CaZn2PBr3 (Pm)

CaZn2PBr3 was modelled from CdZn2PBr3 (Pm; itself a constructed crystal) by replacing Cd by Ca.

How was it computed?
The geometry is from r2SCAN (our DFT code, 500 eV cutoff) under symmetry constraints. Single-point runs followed with G0W0@r2SCAN (VASP). Values from PBEsol (our DFT code) follow a separate relaxation.

Computing times, on virtual CPUs of a shared AMD EPYC server
Method | k-points | One run
r2SCAN (our DFT code) | 4×6×4 | 71 s on 1 CPU
PBEsol (our DFT code) | 4×6×4 | 44 s on 1 CPU
r2SCAN+rVV10 (our DFT code) | 4×6×4 | 33 s on 1 CPU
DD-RSH-CAM (VASP) | 2×3×2 | not given
HSE06 (VASP) | 2×3×2 | not given
G0W0@r2SCAN (VASP) | 2×4×2 | not given
evGW@r2SCAN (VASP) | 2×4×2 | not given
One run is the wall time to compute the 7-atom cell from scratch, at fixed geometry with those k-points, plus any analysis of its bands, orbitals and charges, which differs between methods. One run of DD-RSH-CAM (VASP) leaves out the run for its permittivity.

The G0W0@r2SCAN gap is rough, as its basis and k-mesh aren't fully converged. The formation energy's elemental references include the Br2 molecule and orthorhombic P.

Where are the atoms?
The crystal is monoclinic (Pm). Its primitive cell in extended XYZ format, in Å:
7
Lattice="6.3947 0 0.0152 0 4.1732 0 -0.0259 0 7.3011" pbc="T T T"
P 3.96 0 7.157
Zn 3.407 0 2.086
Zn 3.477 2.087 6.291
Br 1.001 0 2.593
Br 4.116 2.087 3.458
Br 0.933 2.087 5.493
Ca 0.449 0 7.225

What does the calculation predict?
Band gap (eV): r2SCAN gives 2.26, G0W0@r2SCAN gives 3.37, PBEsol gives 1.63
Formation energy (eV/atom): r2SCAN gives −1.203, PBEsol gives −1.038
Volume per atom (Å³): r2SCAN gives 27.83, PBEsol gives 26.48
Mean static permittivity: r2SCAN gives 10.0, PBEsol gives 10.5

In r2SCAN the valence edge is mainly P p. evGW@r2SCAN tends to overestimate gaps. The self-consistent evGW@r2SCAN in the program VASP gives a band gap of 3.92 eV. OptPBE-vdW in the program VASP disagrees on the volume per atom, giving 30.06 Å³. The hybrid HSE06 in our DFT code has no result, as it relaxes the crystal to another structure.

What is known of its stability?
At 0 K, r2SCAN finds no imaginary vibration at the zone centre, though PBEsol finds almost no stiffness against one strain.